Relaxed structures from a DFT study of these cases:
- an O vacancy near the interface of amorphous HfO2 on amorphous InGaZn4O7
- an O vacancy with added 2 H near the interface of amorphous HfO2 on amorphous InGaZn4O7

They can include metastable forms and reference structures, such as a clean host or a free molecule. Learned potentials proposed many of the starting structures, and made any amorphous part.

A periodic cell (Ga11H2Hf40In11O156Zn44), relaxed in r2SCAN:
264
Lattice="11 0 0 0 11 0 0 0 26.5684" pbc="T T T"
O 4.394 8.617 0.089
O 10.944 7.112 0.549
O 2.961 6.452 0.631
In 1.465 2.532 0.86
O 6.749 8.965 0.932
O 9.706 9.483 0.895
Zn 7.314 7.11 1.114
Zn 0.116 10.803 1.059
O 6.169 5.544 1.31
O 1.887 9.986 1.25
Zn 2.868 8.364 1.417
Zn 5.889 1.804 1.455
O 1.278 4.491 1.468
O 5.189 10.985 1.492
In 7.971 10.498 1.604
O 10.838 1.57 2.024
Zn 4.409 5.976 1.964
Zn 3.328 0.062 2.065
Zn 10.14 7.895 2.183
O 7.768 1.434 2.307
O 2.61 1.831 2.465
Zn 5.5 9.155 2.534
O 5.356 3.26 2.57
O 8.883 4.11 2.648
Zn 6.902 4.355 2.701
Ga 9.272 2.346 2.779
O 8.395 7.227 2.783
O 4.205 7.784 2.831
Zn 1.44 5.159 3.23
O 3.425 5.392 3.586
O 0.08 6.503 3.621
O 7.037 9.939 3.599
Zn 0.957 1.79 3.719
In 3.709 3.188 3.752
O 10.21 9.164 3.928
O 4.009 10.54 3.914
In 9.036 5.668 4.114
Zn 5.794 0.232 4.407
O 1.678 3.49 4.418
Zn 8.157 8.601 4.412
O 9.902 1.839 4.519
O 2.169 8.333 4.539
O 7.091 4.834 4.627
Ga 3.602 7.016 4.574
Ga 0.38 7.943 4.746
Zn 10.034 10.912 4.76
O 5.021 2.03 5.025
O 1.255 0.267 5.073
Ga 2.744 10.024 5.086
Zn 6.363 3.325 5.489
O 5.059 7.365 5.64
O 8.262 7.153 5.673
O 10.042 4.91 5.85
Zn 1.033 4.619 5.916
Zn 9.532 3.022 6.116
Zn 6.509 6.113 6.091
O 2.392 6.019 6.208
O 8.885 10.371 6.239
O 6.031 10.851 6.428
Ga 1.151 1.306 6.634
O 0.086 7.857 6.554
Zn 5.385 8.971 6.664
Zn 4.676 1.302 6.777
O 7.763 2.376 6.815
O 3.382 9.549 6.774
O 0.413 2.941 6.935
O 5.365 4.48 6.883
Ga 7.683 0.48 7.067
In 9.469 6.487 7.308
Zn 10.254 9.484 7.345
O 2.837 1.155 7.381
Zn 3.687 5.198 7.465
Zn 1.979 7.511 7.479
O 0.117 0.223 7.73
O 7.659 5.466 8
O 6.37 8.255 8.261
Ga 2.711 10.441 8.345
In 6.609 3.591 8.408
O 5.192 2.01 8.535
Zn 0.58 3.822 8.729
O 10.729 5.562 8.748
O 1.609 8.989 8.704
O 3.454 6.794 8.805
O 9.562 8.31 8.828
O 2.542 4.097 8.862
O 7.63 0.229 8.96
Zn 3.25 2.315 9.168
Zn 4.6 8.275 9.295
Ga 0.192 0.854 9.467
O 4.217 10.183 9.507
Zn 5.699 0.478 9.596
In 6.671 6.339 9.608
In 7.802 9.184 9.581
O 2.011 0.633 9.783
O 10.66 2.522 9.855
O 5.254 4.814 10.096
In 0.253 8.931 10.222
In 3.223 5.428 10.432
O 7.353 3.242 10.453
Ga 10.264 5.951 10.454
O 10.172 10.689 10.45
Zn 8 1.427 10.676
O 5.878 7.869 10.764
O 8.431 6.257 10.898
O 3.839 2.106 11.064
O 0.476 7.134 11.189
Zn 5.482 3.23 11.345
O 6.316 0.688 11.448
In 3.361 10.902 11.4
Zn 8.384 4.37 11.66
O 10.373 4.561 11.703
O 8.171 9.225 11.683
Zn 10.674 2.623 11.792
O 1.645 9.743 11.933
O 2.19 4.57 12.134
O 3.643 6.704 12.203
Zn 9.467 10.63 12.247
Zn 2.087 7.904 12.266
O 9.018 1.582 12.41
Zn 2.541 2.665 12.352
Zn 8.261 7.446 12.537
Ga 5.105 7.771 12.466
O 4.645 9.556 12.53
Zn 6.597 10.145 12.567
H 5.163 0.937 12.685
O 0.924 1.752 13.001
Zn 0.535 5.446 13.065
O 4.409 0.922 13.338
O 5.145 3.883 13.26
O 6.501 7.008 13.41
O 8.187 4.167 13.583
Zn 3.428 5.099 13.613
Zn 1.057 10.767 13.708
O 9.482 6.732 13.873
O 1.373 7.107 13.853
O 10.177 9.938 13.895
Ga 8.338 2.36 14.027
Zn 6.46 5.09 13.962
H 6.826 1.863 14.267
O 2.852 2.93 14.392
Zn 10.744 8.094 14.389
O 7.074 9.617 14.371
O 10.911 4.335 14.626
Zn 4.263 10.19 14.563
Hf 4.705 2.412 14.833
O 4.529 8.165 14.817
O 2.322 9.714 14.835
Hf 0.906 2.6 15.032
O 9.61 1.81 15.272
Hf 9.246 5.293 15.325
O 3.073 5.702 15.447
Hf 8.749 10.251 15.429
Hf 2.607 7.699 15.46
Hf 6.48 7.851 15.546
O 1.031 0.74 15.577
O 7.221 5.912 15.615
O 4.809 0.762 16.027
O 5.054 3.869 16.124
O 8.486 8.348 16.127
O 0.676 8.02 16.197
O 8.166 3.804 16.264
O 7.614 0.57 16.459
O 10.249 10.013 16.697
O 1.773 3.285 16.77
Hf 1.347 10.255 16.902
O 5.926 9.169 17.033
O 9.804 6.044 17.098
O 5.398 6.641 17.063
Hf 3.308 4.663 17.208
O 2.928 8.815 17.209
Hf 8.761 2.133 17.3
Hf 6.605 4.799 17.43
Hf 10.141 8.017 17.535
Hf 5.897 0.139 17.661
O 1.968 0.7 18.099
O 10.259 3.544 18.105
Hf 4.501 8.006 18.212
O 10.21 1.059 18.314
O 2.935 6.297 18.317
O 7.264 2.969 18.385
Hf 0.924 2.308 18.533
O 4.875 4.353 18.537
O 0.384 9.374 18.701
O 7.703 5.903 18.767
O 7.566 0.406 18.94
O 8.76 8.714 18.919
O 4.761 9.964 18.962
O 5.117 1.549 19.206
O 2.326 3.855 19.165
Hf 9.59 5.156 19.202
O 0.206 6.783 19.24
Hf 9.388 10.639 19.588
O 5.631 7.472 19.848
Hf 4.207 3.277 20.107
Hf 1.811 5.705 20.105
Hf 7.674 7.718 20.3
Hf 7.235 2.059 20.355
O 8.668 3.699 20.432
O 0.67 2.035 20.534
Hf 1.121 8.869 20.455
Hf 4.388 0.034 20.571
O 2.74 7.59 20.647
O 2.427 10.38 20.625
O 10.97 4.695 20.747
O 9.011 1.177 20.841
O 8.99 6.442 20.961
O 5.903 3.473 21.121
O 10.894 10.407 21.082
O 3.369 1.722 21.216
O 3.529 4.987 21.206
O 8.368 9.56 21.279
O 6.203 0.548 21.41
Hf 10.051 2.785 21.581
Hf 4.702 7.419 21.694
Hf 1.608 0.789 21.909
O 4.734 9.487 21.887
O 10.977 8.006 22.056
O 6.728 8.015 22.161
O 1.401 5.941 22.325
Hf 10.199 5.933 22.513
O 5.746 5.915 22.626
O 7.824 2.555 22.668
Hf 6.625 10.065 22.711
O 1.693 3.182 22.919
Hf 9.925 9.897 22.884
O 10.831 1.175 22.966
Hf 6.537 4.102 23.003
O 1.603 9.736 23.046
Hf 2.899 4.627 23.14
O 10.293 3.976 23.218
O 3.585 7.355 23.38
O 8.267 5.505 23.457
Hf 1.551 7.714 23.477
O 4.608 3.5 23.632
O 8.306 10.913 23.556
O 2.365 0.979 23.843
O 8.867 8.275 23.773
Hf 7.118 7.109 24.104
O 5.736 0.617 24.219
Hf 0.517 2.462 24.527
O 10.95 6.734 24.474
O 6.1 8.922 24.492
Hf 7.745 1.516 24.665
O 2.44 5.687 24.819
O 10.764 9.719 24.791
Hf 4.069 1.895 24.867
Zn 9.133 4.156 24.92
O 7.185 3.59 24.986
O 9.534 2.111 25.122
Hf 1.85 10.421 25.101
O 5.612 6.113 25.237
O 2.114 8.384 25.311
Hf 3.915 7.142 25.467
O 2.397 2.947 25.578
O 10.978 4.121 25.741
Hf 9.851 8.117 25.662
O 3.69 0.046 25.782
O 8.18 7.037 25.916
O 0.804 0.918 26.065
Hf 5.578 10.187 26.065
O 7.32 0.361 26.3
Zn 5.916 4.402 26.283
O 5.125 2.602 26.38
Hf 1.095 5.654 26.402

A periodic cell (Ga11H2Hf40In11O156Zn44, charge +4), relaxed in r2SCAN:
264
Lattice="11 0 0 0 11 0 0 0 26.5684" pbc="T T T"
O 4.361 8.599 0.165
O 10.931 7.096 0.562
O 2.924 6.458 0.676
In 1.485 2.486 0.829
O 6.748 8.914 0.911
O 9.702 9.467 0.859
Zn 0.149 10.751 1.025
Zn 7.304 7.056 1.09
O 6.141 5.489 1.34
Zn 5.933 1.749 1.412
Zn 2.796 8.33 1.432
O 1.323 4.435 1.462
O 5.191 10.942 1.52
O 1.811 9.918 1.567
In 7.97 10.45 1.58
O 10.877 1.518 1.995
Zn 4.393 5.985 1.966
Zn 3.333 0.008 2.067
Zn 10.172 7.919 2.162
O 7.795 1.362 2.348
O 2.631 1.788 2.438
Zn 5.496 9.104 2.496
O 8.93 4.037 2.573
Zn 6.957 4.275 2.624
Ga 9.316 2.272 2.73
O 5.49 3.078 2.741
O 8.436 7.179 2.752
O 4.19 7.76 2.879
Zn 1.498 5.118 3.195
O 3.464 5.349 3.629
O 0.15 6.454 3.633
O 7.066 9.866 3.566
Zn 0.991 1.713 3.69
In 3.716 3.113 3.712
O 10.256 9.106 3.897
O 4.043 10.508 3.909
In 9.094 5.597 3.996
Zn 5.829 0.216 4.303
O 1.705 3.419 4.376
Zn 8.206 8.548 4.364
O 9.967 1.755 4.479
O 7.162 4.715 4.582
Ga 3.591 7.014 4.557
Ga 0.413 7.903 4.742
O 2.201 8.326 4.737
Zn 10.108 10.842 4.73
O 4.928 1.946 5.124
Ga 2.797 10.04 5.101
O 1.313 0.266 5.18
Zn 6.273 3.25 5.334
O 8.205 7.073 5.626
O 10.052 4.826 5.75
O 4.983 7.279 5.73
Zn 1.059 4.552 5.812
Zn 6.49 6.064 5.854
Zn 9.588 2.938 6.028
O 9.036 10.232 6.233
O 2.327 5.94 6.26
O 6.178 10.722 6.283
O 10.974 7.781 6.518
Zn 5.501 8.91 6.589
Ga 1.157 1.309 6.72
O 7.881 2.227 6.736
Zn 4.622 0.943 6.75
O 3.652 9.902 6.768
Ga 7.782 0.338 6.95
O 0.444 2.966 6.93
O 5.542 4.534 6.897
In 9.476 6.353 7.147
Zn 3.821 5.284 7.321
Zn 10.404 9.444 7.429
O 2.778 1.191 7.634
Zn 1.655 7.167 7.686
O 10.995 0.349 7.826
In 6.836 3.438 8.225
O 7.941 5.28 8.164
O 6.422 8.087 8.231
O 5.377 1.891 8.377
Ga 2.733 10.381 8.377
O 1.534 8.957 8.498
Zn 0.786 4.068 8.568
O 0.03 5.875 8.618
O 2.748 4.138 8.743
O 3.502 6.751 8.789
O 7.593 10.968 8.81
Zn 3.558 2.443 9.009
O 9.717 8.352 9.032
Zn 4.621 8.231 9.233
Ga 0.236 1.09 9.497
In 6.673 6.179 9.539
In 7.81 8.986 9.543
Zn 5.739 0.397 9.556
O 4.239 10.12 9.554
O 1.79 0.183 9.946
O 0.086 2.812 9.851
O 7.731 2.98 10.171
O 5.463 4.557 10.224
Ga 10.259 6.494 10.213
Zn 8.298 1.144 10.279
In 0.465 9.388 10.264
In 3.47 5.338 10.361
O 9.998 0.113 10.541
O 5.793 7.662 10.708
O 3.999 1.869 10.835
O 8.421 6.355 10.788
Zn 5.876 2.734 11.175
Zn 8.662 4.318 11.242
O 0.321 7.596 11.217
O 6.589 0.757 11.363
O 10.502 4.997 11.429
In 3.441 10.82 11.493
Zn 0.581 3.401 11.593
O 8.048 9.182 11.611
O 2.377 4.261 11.859
O 3.501 6.656 12.103
O 1.688 9.796 12.141
Zn 1.957 7.896 12.333
Zn 9.401 10.441 12.253
Zn 3.02 2.49 12.375
Ga 5.038 7.629 12.413
Zn 8.141 7.413 12.526
Zn 6.515 10.149 12.549
O 4.686 9.445 12.559
H 7.646 1.14 12.856
H 4.776 4.078 12.992
O 0.091 2.306 13.089
O 8.27 3.854 13.12
O 5.456 3.425 13.22
Zn 10.861 5.7 13.168
O 8.468 0.92 13.34
O 3.769 0.836 13.386
O 6.394 6.82 13.359
Zn 2.649 5.326 13.534
Ga 9.35 2.555 13.823
O 1.332 6.89 13.825
O 10.211 9.856 13.842
Zn 6.815 4.898 13.872
O 9.381 6.781 13.912
Zn 1.083 10.638 13.851
O 2.719 3.111 14.253
O 7.112 9.46 14.274
Zn 10.793 8.107 14.478
Zn 4.012 10.056 14.616
O 10.719 4.465 14.744
Hf 4.428 2.237 14.871
O 4.43 8.123 14.97
O 2.099 9.441 15.021
Hf 0.865 2.715 15.113
Hf 8.708 10.217 15.335
O 1.359 0.82 15.379
O 3.072 5.609 15.352
O 9.886 1.97 15.504
O 7.215 5.857 15.527
Hf 6.424 7.807 15.498
Hf 9.255 5.523 15.674
Hf 2.507 7.531 15.825
O 4.737 0.629 15.971
O 4.933 3.701 16.099
O 8.504 8.31 16.125
O 0.509 7.511 16.211
O 7.638 0.62 16.322
O 8.24 3.891 16.279
O 10.392 9.945 16.457
O 1.688 3.399 16.801
O 5.971 9.221 16.969
Hf 1.396 10.435 16.97
Hf 3.276 4.678 17.147
O 5.569 6.684 17.082
Hf 8.761 2.15 17.309
Hf 6.547 4.806 17.449
O 2.859 9.033 17.36
O 9.651 6.131 17.49
Hf 5.928 0.177 17.633
Hf 10.137 8.137 17.591
O 3.007 6.581 17.724
O 1.982 0.939 18.065
Hf 4.575 8.111 18.135
O 10.162 3.576 18.233
O 10.227 1.05 18.261
O 7.233 3.012 18.369
O 4.791 4.432 18.517
Hf 0.842 2.448 18.629
O 0.3 9.533 18.679
O 7.594 0.476 18.84
O 7.5 5.84 18.898
O 8.693 8.767 18.914
O 4.846 10.027 18.937
O 5.119 1.597 19.185
O 2.243 4.049 19.179
Hf 9.363 5.13 19.374
O 0.392 7.007 19.402
Hf 9.387 10.672 19.606
O 5.543 7.544 19.834
Hf 4.151 3.333 20.113
Hf 7.15 2.052 20.325
Hf 7.591 7.78 20.314
Hf 1.645 5.688 20.368
Hf 1.083 8.816 20.419
Hf 4.333 0.06 20.534
O 8.524 3.695 20.539
O 2.386 10.388 20.545
O 0.566 2.081 20.579
O 2.701 7.529 20.717
O 8.948 1.193 20.827
O 10.826 4.751 20.846
O 8.929 6.518 20.983
O 3.283 1.76 21.119
O 5.841 3.461 21.133
O 10.856 10.38 21.09
O 3.471 4.959 21.295
O 8.307 9.581 21.273
O 6.147 0.562 21.399
Hf 9.937 2.773 21.692
Hf 4.637 7.417 21.706
Hf 1.56 0.78 21.875
O 4.665 9.507 21.863
O 10.967 7.982 22.077
O 6.663 8.036 22.172
O 1.341 5.885 22.437
O 5.712 5.908 22.643
Hf 10.067 5.999 22.642
O 7.806 2.515 22.72
Hf 6.523 10.085 22.723
O 1.617 3.157 22.918
Hf 9.861 9.835 22.864
O 10.793 1.156 22.985
Hf 6.504 4.08 23.011
O 1.612 9.715 22.991
Hf 2.865 4.556 23.231
O 10.222 3.987 23.303
O 3.562 7.361 23.412
O 8.183 5.465 23.463
Hf 1.534 7.708 23.493
O 8.249 10.824 23.607
O 4.591 3.461 23.662
O 8.89 8.121 23.708
O 2.437 0.95 23.756
Hf 7.048 7.089 24.096
O 5.694 0.586 24.234
Hf 0.463 2.465 24.54
O 10.95 6.701 24.531
O 6.037 8.894 24.512
Hf 7.73 1.477 24.678
O 10.749 9.652 24.737
Hf 4.057 1.852 24.888
O 2.439 5.68 24.876
O 7.145 3.552 25.014
Zn 9.078 4.109 25.011
Hf 1.833 10.422 24.978
O 9.504 2.062 25.171
O 5.573 6.099 25.269
O 2.109 8.416 25.318
O 2.36 2.936 25.52
Hf 3.888 7.149 25.495
Hf 9.829 8.079 25.665
O 3.632 0.015 25.818
O 10.937 4.085 25.801
O 8.155 7.003 25.898
O 0.819 0.869 26.033
Hf 5.534 10.153 26.087
O 7.244 0.377 26.341
Zn 5.857 4.381 26.27
O 5.045 2.601 26.446
Hf 1.071 5.624 26.419

A periodic cell (Ga11H2Hf40In11O156Zn44, charge +4), relaxed in r2SCAN:
264
Lattice="11 0 0 0 11 0 0 0 26.5684" pbc="T T T"
O 4.381 8.576 0.133
O 10.931 7.095 0.571
O 2.925 6.448 0.664
In 1.527 2.51 0.776
O 6.757 8.916 0.916
O 9.709 9.477 0.878
Zn 0.141 10.779 1.023
Zn 7.312 7.058 1.102
O 6.148 5.492 1.339
Zn 5.936 1.742 1.383
O 1.337 4.439 1.436
Zn 2.805 8.335 1.398
O 1.831 9.936 1.472
O 5.2 10.934 1.514
In 7.973 10.459 1.585
Zn 3.337 0.019 2.046
O 10.895 1.545 1.978
Zn 4.401 5.996 1.958
Zn 10.179 7.931 2.171
O 7.807 1.374 2.341
O 2.645 1.808 2.402
Zn 5.502 9.115 2.506
O 8.935 4.053 2.566
Zn 6.958 4.268 2.632
Ga 9.33 2.288 2.717
O 5.49 3.077 2.698
O 8.442 7.195 2.76
O 4.181 7.779 2.859
Zn 1.51 5.127 3.174
O 3.475 5.363 3.618
O 0.166 6.468 3.623
O 7.067 9.878 3.57
Zn 1.005 1.738 3.667
In 3.737 3.123 3.7
O 10.271 9.125 3.902
O 4.039 10.542 3.899
In 9.099 5.608 3.995
Zn 5.832 0.247 4.294
O 1.724 3.433 4.36
Zn 8.218 8.57 4.374
O 9.976 1.781 4.473
Ga 3.595 7.031 4.547
O 7.166 4.724 4.578
Ga 0.427 7.915 4.739
O 2.213 8.352 4.735
Zn 10.125 10.869 4.725
O 4.945 1.98 5.123
Ga 2.806 10.066 5.105
O 1.323 0.295 5.179
Zn 6.31 3.264 5.398
O 8.222 7.087 5.63
O 10.07 4.844 5.74
O 5.002 7.308 5.7
Zn 1.075 4.564 5.8
Zn 6.502 6.085 5.843
Zn 9.594 2.96 6.03
O 2.342 5.958 6.239
O 9.041 10.267 6.223
O 6.188 10.756 6.27
O 10.989 7.798 6.515
Zn 5.519 8.939 6.565
Zn 4.626 0.967 6.747
Ga 1.165 1.331 6.727
O 7.875 2.269 6.75
O 3.669 9.934 6.767
Ga 7.788 0.374 6.945
O 0.456 2.992 6.929
O 5.565 4.564 6.912
In 9.502 6.364 7.147
Zn 3.835 5.299 7.3
Zn 10.409 9.472 7.412
O 2.783 1.216 7.649
Zn 1.679 7.197 7.67
O 10.995 0.378 7.832
O 7.979 5.271 8.151
O 6.444 8.125 8.203
In 6.816 3.459 8.292
O 5.374 1.904 8.382
Ga 2.752 10.407 8.389
O 1.549 8.986 8.482
Zn 0.807 4.084 8.575
O 0.048 5.895 8.633
O 2.773 4.155 8.739
O 3.515 6.793 8.743
O 7.603 0.011 8.803
Zn 3.577 2.461 9.034
O 9.736 8.404 9.02
Zn 4.636 8.278 9.199
Ga 0.244 1.111 9.508
In 6.715 6.193 9.495
In 7.827 9.025 9.518
Zn 5.742 0.428 9.576
O 4.242 10.155 9.571
O 0.128 2.832 9.867
O 1.79 0.191 9.957
O 7.756 3.012 10.242
O 5.489 4.556 10.158
Ga 10.289 6.476 10.244
In 0.46 9.406 10.237
Zn 8.312 1.171 10.281
In 3.505 5.393 10.319
O 9.999 0.13 10.55
O 5.79 7.623 10.647
O 8.442 6.361 10.784
O 4.017 1.857 10.88
O 0.326 7.632 11.221
Zn 5.991 2.782 11.334
Zn 8.662 4.36 11.345
O 6.612 0.757 11.357
O 10.518 5 11.468
In 3.426 10.907 11.546
Zn 0.613 3.388 11.627
O 8.003 9.17 11.596
O 2.337 4.375 11.824
O 3.473 6.698 12.06
O 1.69 9.857 12.177
Zn 9.349 10.429 12.228
Zn 3.407 2.88 12.33
Ga 5.052 7.59 12.334
Zn 1.95 7.948 12.335
O 4.635 9.38 12.446
Zn 8.121 7.391 12.521
Zn 6.439 10.161 12.516
H 7.582 1.103 12.925
O 0.016 2.295 13.083
O 5.402 3.282 13.212
O 8.25 3.934 13.232
Zn 10.901 5.707 13.198
O 6.364 6.813 13.34
O 8.418 0.899 13.392
Zn 2.706 5.416 13.489
O 4.114 0.648 13.619
Ga 9.293 2.555 13.839
O 1.322 6.947 13.841
O 10.14 9.848 13.829
Zn 6.527 4.792 13.886
O 9.372 6.778 13.911
Zn 0.999 10.626 13.855
O 2.732 2.974 14.17
O 7.023 9.479 14.237
Zn 3.925 9.868 14.411
Zn 10.753 8.112 14.476
O 10.742 4.453 14.747
Hf 4.476 2.299 14.807
O 4.356 8.034 14.949
O 2.053 9.428 15.034
Hf 0.859 2.68 15.057
O 2.947 5.546 15.343
Hf 8.602 10.285 15.273
O 1.267 0.777 15.379
O 9.853 1.972 15.515
O 7.141 5.818 15.478
Hf 6.379 7.791 15.456
Hf 9.168 5.428 15.579
Hf 2.466 7.494 15.842
O 4.967 3.827 16.061
O 8.379 8.362 16.088
O 7.51 0.681 16.291
O 8.175 3.841 16.294
O 0.49 7.648 16.251
O 10.244 9.987 16.443
O 4.436 1.011 16.491
O 1.734 3.313 16.755
O 5.842 9.307 16.863
Hf 1.306 10.352 16.938
H 3.596 1.046 17.037
Hf 3.283 4.641 17.139
O 5.641 6.74 17.119
Hf 8.758 2.139 17.343
O 9.601 6.123 17.366
O 2.825 9.015 17.384
Hf 6.545 4.802 17.459
Hf 9.96 8.155 17.488
Hf 5.97 0.191 17.727
O 3.047 6.558 17.691
O 2.064 0.865 17.967
Hf 4.575 8.135 18.117
O 10.278 1.014 18.238
O 10.2 3.557 18.211
O 7.255 3.029 18.419
O 4.802 4.409 18.525
Hf 0.873 2.382 18.567
O 0.217 9.455 18.651
O 7.659 0.512 18.834
O 7.551 5.855 18.924
O 8.614 8.767 18.906
O 4.924 9.995 18.997
O 2.268 4.001 19.146
O 5.157 1.57 19.249
Hf 9.436 5.144 19.347
O 0.378 6.878 19.43
Hf 9.413 10.639 19.626
O 5.526 7.518 19.832
Hf 4.168 3.299 20.129
Hf 7.586 7.706 20.299
Hf 7.199 2.072 20.389
Hf 1.664 5.604 20.399
Hf 1.074 8.736 20.373
O 0.622 2.003 20.514
O 8.599 3.698 20.54
Hf 4.362 0.025 20.587
O 2.411 10.309 20.552
O 2.692 7.46 20.747
O 9.012 1.194 20.825
O 10.867 4.676 20.846
O 8.97 6.491 20.987
O 3.305 1.713 21.137
O 5.864 3.482 21.129
O 10.894 10.328 21.069
O 8.351 9.561 21.281
O 6.2 0.527 21.404
O 3.43 4.829 21.36
Hf 10.044 2.772 21.649
Hf 4.649 7.412 21.716
Hf 1.576 0.721 21.878
O 4.701 9.488 21.902
O 0.001 7.94 22.065
O 6.697 8.003 22.157
O 1.338 5.813 22.473
O 5.709 5.905 22.634
O 7.753 2.492 22.695
Hf 10.064 5.98 22.66
Hf 6.606 10.04 22.702
O 1.501 3.038 22.826
Hf 9.924 9.824 22.875
O 10.79 1.081 22.977
Hf 6.485 4.078 23.025
O 1.555 9.693 23.029
O 10.191 3.959 23.303
Hf 2.775 4.407 23.284
O 3.592 7.417 23.43
O 8.182 5.453 23.478
Hf 1.563 7.662 23.486
O 4.578 3.423 23.637
O 8.289 10.809 23.611
O 2.488 0.883 23.743
O 8.925 8.101 23.706
Hf 7.068 7.08 24.107
O 5.711 0.579 24.23
Hf 0.412 2.423 24.53
O 10.957 6.691 24.543
O 6.105 8.898 24.505
Hf 7.721 1.459 24.651
O 2.437 5.682 24.848
O 10.735 9.681 24.791
Hf 4.083 1.8 24.86
O 7.138 3.531 25.02
Zn 9.067 4.096 25.022
Hf 1.84 10.39 25.003
O 9.491 2.046 25.182
O 5.59 6.075 25.258
O 2.093 8.382 25.327
O 2.355 2.978 25.373
Hf 3.9 7.118 25.484
Hf 9.84 8.083 25.677
O 10.94 4.077 25.789
O 3.649 10.996 25.829
O 8.162 7.008 25.907
O 0.851 0.898 26.027
Hf 5.554 10.134 26.083
O 7.243 0.385 26.34
Zn 5.853 4.363 26.285
O 5.001 2.601 26.438
Hf 1.066 5.636 26.399
